Relaxed structures from a DFT study of the etch step (*Ge)2(*GeH)Si(OH) + HF(g) + HF(g) → (*Ge)2(*GeH)SiF + HF(g) + H2O(g) (HF replacing OH, with a second HF as the proton's relay) on Si0.5Ge0.5(100), with OH on each dimer's Si and H on its Ge, on alternate sides of the row

They can include metastable forms, forms that only their symmetry keeps from distorting, and reference structures, such as a clean host or a free molecule. Many lattices were held, and may come from another functional. Learned potentials proposed many of the starting structures, and made any amorphous part.

A slab (2 F, 28 Ge, 26 H, 4 O and 28 Si atoms), relaxed in r2SCAN+rVV10 with the first 32 atoms held:
88
Lattice="11.0667 0 0 0 11.0667 0 0 0 27.5" pbc="T T F"
H 3.598 0.842 6.015
H 9.121 0.841 6.005
H 4.704 1.916 6.021
H 10.257 1.954 6.036
H 0.807 3.582 6.037
H 6.372 3.599 6.017
H 1.93 4.685 6.029
H 7.483 4.721 6.046
H 9.133 6.326 6.044
H 3.584 6.371 6
H 4.724 7.489 6.036
H 10.237 7.505 6.044
H 0.831 9.102 6.049
H 6.342 9.119 6.042
H 1.928 10.234 6.017
H 7.467 10.225 6.018
Ge 2.767 0 6.959
Ge 8.3 0 6.959
Si 0 2.767 6.959
Ge 5.533 2.767 6.959
Ge 2.767 5.533 6.959
Si 8.3 5.533 6.959
Si 0 8.3 6.959
Si 5.533 8.3 6.959
Si 1.383 1.383 8.343
Ge 6.917 1.383 8.343
Si 4.15 4.15 8.343
Ge 9.683 4.15 8.343
Si 1.383 6.917 8.343
Si 6.917 6.917 8.343
Ge 4.15 9.683 8.343
Ge 9.683 9.683 8.343
Si 2.723 2.809 9.673
Si 0.052 5.516 9.705
Ge 5.533 5.532 9.725
Ge 2.753 8.279 9.746
Si 8.254 8.305 9.689
Si 5.547 11.051 9.718
Ge 0.002 0.04 9.765
Ge 8.336 2.737 9.79
Ge 4.114 1.388 10.994
Ge 9.667 6.908 10.994
Si 1.368 4.13 11.131
Si 6.932 4.157 11.066
Si 1.399 9.699 11.072
Si 9.718 1.392 11.232
Ge 4.161 6.918 11.226
Ge 6.905 9.672 11.173
Ge 5.534 2.776 12.388
Si 8.268 5.549 12.356
Ge 11.052 8.328 12.395
Si 2.767 11.057 12.371
Si 0.049 2.754 12.567
Ge 2.733 5.484 12.621
Si 5.535 8.308 12.641
Ge 8.346 11.056 12.647
Si 1.459 1.296 13.831
Ge 9.632 4.22 13.825
Si 6.981 6.847 13.845
Si 4.082 9.766 13.842
Si 9.785 9.626 13.948
Ge 6.83 1.419 13.954
Ge 4.225 4.086 13.978
Ge 1.315 6.988 13.953
Si 4.991 0.428 15.14
Si 6.075 5.089 15.144
Si 10.512 6.046 15.089
Ge 8.783 7.793 15.131
Si 0.502 10.638 15.124
Ge 3.26 2.177 15.165
Ge 7.778 3.325 15.157
Ge 2.264 8.898 15.153
O 0.165 0.151 16.622
H 2.823 2.516 16.607
H 8.211 3.011 16.615
H 8.364 8.111 16.581
H 2.695 8.536 16.593
O 5.347 10.895 16.643
O 5.803 5.46 16.736
O 10.927 5.54 16.666
H 5.257 6.227 16.933
H 10.424 4.798 17.022
H 5.746 0.426 17.281
H 10.957 10.555 17.282
H 0.407 6.454 17.663
F 10.472 9.18 18.234
F 0.768 7.117 18.3
H 11.019 8.394 18.295

A slab (2 F, 28 Ge, 26 H, 4 O and 28 Si atoms), relaxed in r2SCAN+rVV10 with the first 32 atoms held:
88
Lattice="11.0667 0 0 0 11.0667 0 0 0 27.5" pbc="T T F"
H 3.598 0.842 6.015
H 9.121 0.841 6.005
H 4.704 1.916 6.021
H 10.257 1.954 6.036
H 0.807 3.582 6.037
H 6.372 3.599 6.017
H 1.93 4.685 6.029
H 7.483 4.721 6.046
H 9.133 6.326 6.044
H 3.584 6.371 6
H 4.724 7.489 6.036
H 10.237 7.505 6.044
H 0.831 9.102 6.049
H 6.342 9.119 6.042
H 1.928 10.234 6.017
H 7.467 10.225 6.018
Ge 2.767 0 6.959
Ge 8.3 0 6.959
Si 0 2.767 6.959
Ge 5.533 2.767 6.959
Ge 2.767 5.533 6.959
Si 8.3 5.533 6.959
Si 0 8.3 6.959
Si 5.533 8.3 6.959
Si 1.383 1.383 8.343
Ge 6.917 1.383 8.343
Si 4.15 4.15 8.343
Ge 9.683 4.15 8.343
Si 1.383 6.917 8.343
Si 6.917 6.917 8.343
Ge 4.15 9.683 8.343
Ge 9.683 9.683 8.343
Si 2.717 2.81 9.675
Si 0.044 5.518 9.707
Ge 5.544 5.526 9.725
Ge 2.758 8.276 9.745
Si 8.251 8.304 9.69
Si 5.544 11.05 9.717
Ge 0.002 0.048 9.762
Ge 8.337 2.741 9.793
Ge 4.11 1.387 10.991
Ge 9.65 6.898 11
Si 1.352 4.124 11.133
Si 6.946 4.164 11.08
Si 1.405 9.708 11.058
Si 9.727 1.405 11.235
Ge 4.171 6.91 11.221
Ge 6.902 9.671 11.173
Ge 5.535 2.773 12.375
Si 8.283 5.537 12.404
Ge 11.048 8.339 12.358
Si 2.767 11.056 12.376
Ge 8.339 0.009 12.632
Si 0.035 2.768 12.602
Ge 2.729 5.478 12.599
Si 5.542 8.297 12.646
Si 1.457 1.297 13.842
Si 4.091 9.757 13.839
Ge 6.838 1.442 13.949
Ge 4.207 4.072 13.95
Ge 9.634 4.211 13.922
Si 6.964 6.832 13.875
Ge 1.309 6.993 13.898
Si 9.768 9.622 13.909
Si 5.019 0.416 15.118
Ge 3.287 2.149 15.147
Si 10.528 6.096 15.092
Ge 8.777 7.806 15.129
Ge 2.267 8.872 15.128
Si 0.504 10.595 15.066
Ge 7.744 3.339 15.211
Si 6.004 5.086 15.166
O 0.041 2.936 16.499
O 0.126 0.093 16.601
H 2.914 2.46 16.616
F 11.024 5.82 16.644
H 8.406 8.165 16.586
H 2.648 8.51 16.582
O 5.381 10.917 16.635
H 0.018 1.98 16.676
H 8.133 2.969 16.66
O 5.568 5.514 16.701
H 0.914 3.21 16.803
F 2.465 5.217 16.905
H 1.576 5.531 16.891
H 4.62 5.544 16.884
H 10.741 10.549 17.191
H 5.745 0.485 17.261

A slab (2 F, 28 Ge, 26 H, 4 O and 28 Si atoms), relaxed in r2SCAN+rVV10 with the first 32 atoms held:
88
Lattice="11.0667 0 0 0 11.0667 0 0 0 27.5" pbc="T T F"
H 3.598 0.842 6.015
H 9.121 0.841 6.005
H 4.704 1.916 6.021
H 10.257 1.954 6.036
H 0.807 3.582 6.037
H 6.372 3.599 6.017
H 1.93 4.685 6.029
H 7.483 4.721 6.046
H 9.133 6.326 6.044
H 3.584 6.371 6
H 4.724 7.489 6.036
H 10.237 7.505 6.044
H 0.831 9.102 6.049
H 6.342 9.119 6.042
H 1.928 10.234 6.017
H 7.467 10.225 6.018
Ge 2.767 0 6.959
Ge 8.3 0 6.959
Si 0 2.767 6.959
Ge 5.533 2.767 6.959
Ge 2.767 5.533 6.959
Si 8.3 5.533 6.959
Si 0 8.3 6.959
Si 5.533 8.3 6.959
Si 1.383 1.383 8.343
Ge 6.917 1.383 8.343
Si 4.15 4.15 8.343
Ge 9.683 4.15 8.343
Si 1.383 6.917 8.343
Si 6.917 6.917 8.343
Ge 4.15 9.683 8.343
Ge 9.683 9.683 8.343
Si 2.72 2.811 9.676
Si 0.046 5.52 9.708
Ge 5.535 5.529 9.724
Ge 2.755 8.276 9.745
Si 8.253 8.304 9.692
Si 5.546 11.05 9.717
Ge 0.004 0.044 9.764
Ge 8.336 2.74 9.79
Ge 4.113 1.387 10.992
Ge 9.657 6.904 11.005
Si 1.361 4.134 11.134
Si 6.937 4.16 11.07
Si 1.399 9.697 11.066
Si 9.726 1.403 11.23
Ge 4.158 6.907 11.224
Ge 6.9 9.669 11.174
Ge 5.535 2.775 12.38
Si 8.268 5.542 12.38
Ge 11.053 8.329 12.389
Si 2.771 11.047 12.368
Ge 8.346 0.003 12.627
Si 0.045 2.768 12.583
Ge 2.721 5.485 12.627
Si 5.53 8.294 12.639
Si 1.462 1.29 13.822
Si 4.082 9.749 13.839
Ge 6.848 1.435 13.94
Ge 9.628 4.221 13.875
Si 6.96 6.836 13.86
Si 9.775 9.638 13.925
Ge 4.218 4.077 13.965
Ge 1.303 6.993 13.961
Si 5.031 0.404 15.104
Ge 3.299 2.133 15.131
Si 10.471 6.096 15.098
Ge 8.753 7.829 15.115
Si 0.485 10.634 15.101
Ge 7.757 3.337 15.19
Si 6.028 5.096 15.17
Ge 2.256 8.905 15.157
O 0.021 0.045 16.62
H 2.93 2.384 16.609
H 8.185 2.971 16.632
H 8.375 8.154 16.576
H 2.663 8.55 16.606
O 5.385 10.908 16.622
O 5.64 5.553 16.7
O 10.737 5.634 16.725
H 0.465 0.822 16.977
H 4.721 5.403 16.969
H 0.32 4.398 17.065
F 2.861 5.183 17.079
H 5.876 0.426 17.207
H 2.242 4.462 17.176
F 0.905 3.622 17.278
H 11.065 6.342 17.293

A slab (2 F, 28 Ge, 26 H, 4 O and 28 Si atoms), relaxed in r2SCAN+rVV10 with the first 32 atoms held:
88
Lattice="11.0667 0 0 0 11.0667 0 0 0 27.5" pbc="T T F"
H 3.598 0.842 6.015
H 9.121 0.841 6.005
H 4.704 1.916 6.021
H 10.257 1.954 6.036
H 0.807 3.582 6.037
H 6.372 3.599 6.017
H 1.93 4.685 6.029
H 7.483 4.721 6.046
H 9.133 6.326 6.044
H 3.584 6.371 6
H 4.724 7.489 6.036
H 10.237 7.505 6.044
H 0.831 9.102 6.049
H 6.342 9.119 6.042
H 1.928 10.234 6.017
H 7.467 10.225 6.018
Ge 2.767 0 6.959
Ge 8.3 0 6.959
Si 0 2.767 6.959
Ge 5.533 2.767 6.959
Ge 2.767 5.533 6.959
Si 8.3 5.533 6.959
Si 0 8.3 6.959
Si 5.533 8.3 6.959
Si 1.383 1.383 8.343
Ge 6.917 1.383 8.343
Si 4.15 4.15 8.343
Ge 9.683 4.15 8.343
Si 1.383 6.917 8.343
Si 6.917 6.917 8.343
Ge 4.15 9.683 8.343
Ge 9.683 9.683 8.343
Si 2.723 2.811 9.674
Si 0.054 5.515 9.705
Ge 5.53 5.533 9.726
Ge 2.753 8.278 9.746
Si 8.255 8.303 9.689
Si 5.545 11.051 9.718
Ge 0.004 0.037 9.767
Ge 8.334 2.74 9.789
Ge 4.11 1.387 10.995
Ge 9.665 6.903 10.993
Si 1.373 4.135 11.135
Si 6.928 4.156 11.066
Si 1.398 9.691 11.077
Si 9.72 1.396 11.225
Ge 4.152 6.914 11.231
Ge 6.898 9.664 11.168
Ge 5.527 2.778 12.388
Si 8.265 5.547 12.354
Ge 11.059 8.307 12.4
Si 2.765 11.055 12.374
Si 0.048 2.763 12.561
Ge 2.731 5.484 12.646
Si 5.526 8.304 12.644
Ge 8.336 11.06 12.624
Si 1.455 1.304 13.825
Ge 9.639 4.226 13.822
Si 6.961 6.831 13.842
Si 4.077 9.765 13.85
Ge 6.827 1.415 13.941
Si 9.773 9.629 13.915
Ge 4.232 4.086 13.993
Ge 1.314 6.983 13.997
Si 4.992 0.43 15.136
Ge 7.8 3.308 15.141
Si 10.474 6.067 15.102
Ge 8.758 7.807 15.098
Si 0.488 10.635 15.086
Ge 3.259 2.173 15.163
Si 6.096 5.064 15.164
Ge 2.252 8.914 15.164
O 0.116 0.153 16.595
H 2.827 2.496 16.61
H 8.238 2.975 16.592
H 8.375 8.126 16.565
H 2.65 8.616 16.623
O 5.863 5.435 16.748
O 10.722 5.637 16.743
O 5.349 10.924 16.651
F 3.271 6.029 16.897
H 4.959 5.719 16.973
H 9.905 5.498 17.238
H 10.775 10.605 17.212
H 5.63 0.503 17.306
H 2.648 5.431 17.328
H 0.759 4.991 17.407
F 1.548 4.609 17.872

A slab (2 F, 28 Ge, 26 H, 4 O and 28 Si atoms), relaxed in r2SCAN+rVV10 with the first 32 atoms held:
88
Lattice="11.0667 0 0 0 11.0667 0 0 0 27.5" pbc="T T F"
H 3.598 0.842 6.015
H 9.121 0.841 6.005
H 4.704 1.916 6.021
H 10.257 1.954 6.036
H 0.807 3.582 6.037
H 6.372 3.599 6.017
H 1.93 4.685 6.029
H 7.483 4.721 6.046
H 9.133 6.326 6.044
H 3.584 6.371 6
H 4.724 7.489 6.036
H 10.237 7.505 6.044
H 0.831 9.102 6.049
H 6.342 9.119 6.042
H 1.928 10.234 6.017
H 7.467 10.225 6.018
Ge 2.767 0 6.959
Ge 8.3 0 6.959
Si 0 2.767 6.959
Ge 5.533 2.767 6.959
Ge 2.767 5.533 6.959
Si 8.3 5.533 6.959
Si 0 8.3 6.959
Si 5.533 8.3 6.959
Si 1.383 1.383 8.343
Ge 6.917 1.383 8.343
Si 4.15 4.15 8.343
Ge 9.683 4.15 8.343
Si 1.383 6.917 8.343
Si 6.917 6.917 8.343
Ge 4.15 9.683 8.343
Ge 9.683 9.683 8.343
Si 2.722 2.808 9.673
Si 0.049 5.517 9.705
Ge 5.537 5.53 9.725
Ge 2.756 8.277 9.746
Si 8.253 8.304 9.691
Si 5.547 11.049 9.718
Ge 0.001 0.043 9.764
Ge 8.334 2.739 9.792
Ge 4.114 1.386 10.993
Ge 9.656 6.899 10.996
Si 1.363 4.128 11.128
Si 6.936 4.16 11.073
Si 1.4 9.701 11.065
Si 9.718 1.395 11.232
Ge 4.169 6.919 11.226
Ge 6.903 9.669 11.176
Ge 5.533 2.775 12.384
Si 8.272 5.542 12.379
Ge 11.045 8.331 12.375
Si 2.771 11.05 12.371
Si 0.041 2.76 12.572
Ge 2.733 5.483 12.608
Ge 8.338 11.064 12.643
Si 5.542 8.302 12.653
Si 1.448 1.285 13.819
Si 4.086 9.763 13.848
Ge 9.636 4.218 13.863
Si 6.972 6.829 13.868
Ge 1.313 6.993 13.922
Si 9.768 9.615 13.931
Ge 6.835 1.437 13.955
Ge 4.22 4.086 13.965
Si 5.004 0.429 15.133
Ge 3.259 2.167 15.14
Si 10.523 6.072 15.095
Ge 8.778 7.792 15.139
Ge 2.261 8.89 15.142
Si 0.485 10.607 15.092
Ge 7.772 3.332 15.19
Si 6.033 5.087 15.176
H 2.814 2.498 16.591
H 8.205 2.963 16.629
H 8.39 8.129 16.594
H 2.659 8.523 16.589
O 5.353 10.929 16.65
O 11.053 11.055 16.61
O 5.529 5.513 16.675
O 10.897 5.688 16.714
H 0.685 5.276 16.877
H 0.632 0.428 17.17
H 5.876 0.426 17.228
H 6.171 5.463 17.408
H 10.104 6.005 17.91
F 7.336 5.121 18.624
H 8.188 5.557 18.673
F 9.553 6.213 18.697

A slab (2 F, 28 Ge, 26 H, 4 O and 28 Si atoms), relaxed in r2SCAN+rVV10 with the first 32 atoms held:
88
Lattice="11.0667 0 0 0 11.0667 0 0 0 27.5" pbc="T T F"
H 3.598 0.842 6.015
H 9.121 0.841 6.005
H 4.704 1.916 6.021
H 10.257 1.954 6.036
H 0.807 3.582 6.037
H 6.372 3.599 6.017
H 1.93 4.685 6.029
H 7.483 4.721 6.046
H 9.133 6.326 6.044
H 3.584 6.371 6
H 4.724 7.489 6.036
H 10.237 7.505 6.044
H 0.831 9.102 6.049
H 6.342 9.119 6.042
H 1.928 10.234 6.017
H 7.467 10.225 6.018
Ge 2.767 0 6.959
Ge 8.3 0 6.959
Si 0 2.767 6.959
Ge 5.533 2.767 6.959
Ge 2.767 5.533 6.959
Si 8.3 5.533 6.959
Si 0 8.3 6.959
Si 5.533 8.3 6.959
Si 1.383 1.383 8.343
Ge 6.917 1.383 8.343
Si 4.15 4.15 8.343
Ge 9.683 4.15 8.343
Si 1.383 6.917 8.343
Si 6.917 6.917 8.343
Ge 4.15 9.683 8.343
Ge 9.683 9.683 8.343
Si 2.722 2.81 9.673
Si 0.051 5.516 9.705
Ge 5.533 5.531 9.726
Ge 2.753 8.279 9.747
Si 8.254 8.305 9.689
Si 5.546 11.052 9.719
Ge 0.002 0.041 9.765
Ge 8.335 2.738 9.792
Ge 4.112 1.39 10.995
Ge 9.665 6.907 10.994
Si 1.367 4.13 11.132
Si 6.931 4.158 11.068
Si 1.398 9.699 11.072
Si 9.718 1.393 11.233
Ge 4.161 6.918 11.227
Ge 6.904 9.672 11.172
Ge 5.531 2.778 12.391
Si 8.266 5.551 12.358
Ge 11.049 8.33 12.393
Si 2.764 11.059 12.373
Si 0.046 2.756 12.57
Ge 2.732 5.484 12.621
Si 5.535 8.31 12.642
Ge 8.344 11.056 12.646
Si 1.457 1.297 13.835
Ge 9.627 4.221 13.829
Si 6.981 6.85 13.848
Si 4.08 9.767 13.842
Ge 1.311 6.989 13.949
Si 9.783 9.627 13.947
Ge 6.827 1.42 13.952
Ge 4.222 4.087 13.981
Si 4.993 0.426 15.139
Si 6.072 5.093 15.147
Si 10.51 6.047 15.09
Ge 8.784 7.797 15.135
Ge 2.26 8.897 15.149
Si 0.5 10.636 15.124
Ge 3.261 2.175 15.168
Ge 7.771 3.324 15.161
O 0.16 0.138 16.627
H 2.826 2.515 16.611
H 8.206 3.007 16.617
H 8.371 8.118 16.586
H 2.689 8.535 16.59
O 5.357 10.891 16.639
O 5.807 5.463 16.74
O 10.929 5.541 16.665
H 5.296 6.253 16.942
H 10.464 4.766 17.003
H 5.763 0.422 17.275
H 10.984 10.533 17.291
H 0.449 6.427 17.676
F 0.832 7.071 18.316
H 0.032 8.365 18.324
F 10.556 9.153 18.274

A slab (1 F, 28 Ge, 23 H, 3 O and 28 Si atoms), relaxed in r2SCAN+rVV10 with the first 32 atoms held:
83
Lattice="11.0667 0 0 0 11.0667 0 0 0 27.5" pbc="T T F"
H 3.598 0.842 6.015
H 9.121 0.841 6.005
H 4.704 1.916 6.021
H 10.257 1.954 6.036
H 0.807 3.582 6.037
H 6.372 3.599 6.017
H 1.93 4.685 6.029
H 7.483 4.721 6.046
H 9.133 6.326 6.044
H 3.584 6.371 6
H 4.724 7.489 6.036
H 10.237 7.505 6.044
H 0.831 9.102 6.049
H 6.342 9.119 6.042
H 1.928 10.234 6.017
H 7.467 10.225 6.018
Ge 2.767 0 6.959
Ge 8.3 0 6.959
Si 0 2.767 6.959
Ge 5.533 2.767 6.959
Ge 2.767 5.533 6.959
Si 8.3 5.533 6.959
Si 0 8.3 6.959
Si 5.533 8.3 6.959
Si 1.383 1.383 8.343
Ge 6.917 1.383 8.343
Si 4.15 4.15 8.343
Ge 9.683 4.15 8.343
Si 1.383 6.917 8.343
Si 6.917 6.917 8.343
Ge 4.15 9.683 8.343
Ge 9.683 9.683 8.343
Si 2.721 2.809 9.673
Si 0.051 5.515 9.705
Ge 5.537 5.53 9.725
Ge 2.755 8.278 9.746
Si 8.254 8.303 9.689
Si 5.546 11.05 9.719
Ge 0.001 0.042 9.765
Ge 8.334 2.739 9.791
Ge 4.111 1.388 10.995
Ge 9.661 6.901 10.994
Si 1.364 4.126 11.132
Si 6.936 4.159 11.073
Si 1.4 9.7 11.069
Si 9.718 1.397 11.232
Ge 4.163 6.916 11.225
Ge 6.904 9.67 11.171
Ge 5.532 2.776 12.387
Si 8.276 5.543 12.373
Ge 11.05 8.325 12.381
Si 2.766 11.055 12.374
Si 0.038 2.761 12.578
Ge 2.731 5.482 12.614
Si 5.537 8.306 12.642
Ge 8.34 11.063 12.64
Si 1.454 1.296 13.833
Si 4.084 9.764 13.845
Ge 9.636 4.223 13.865
Si 6.976 6.843 13.854
Ge 1.299 6.975 13.938
Si 9.775 9.622 13.928
Ge 6.827 1.425 13.954
Ge 4.221 4.086 13.973
Si 4.988 0.432 15.137
Si 10.512 6.06 15.125
Ge 8.781 7.799 15.129
Ge 2.259 8.879 15.13
Si 0.503 10.615 15.095
Ge 3.256 2.178 15.163
Ge 7.776 3.317 15.176
Si 6.071 5.078 15.15
O 0.161 0.112 16.618
H 2.825 2.518 16.607
H 8.185 2.983 16.628
F 10.87 5.648 16.644
H 8.37 8.154 16.577
H 2.663 8.529 16.584
O 5.779 5.456 16.738
O 5.34 10.919 16.652
H 5.147 6.16 16.915
H 5.637 0.493 17.304
H 10.882 10.544 17.253
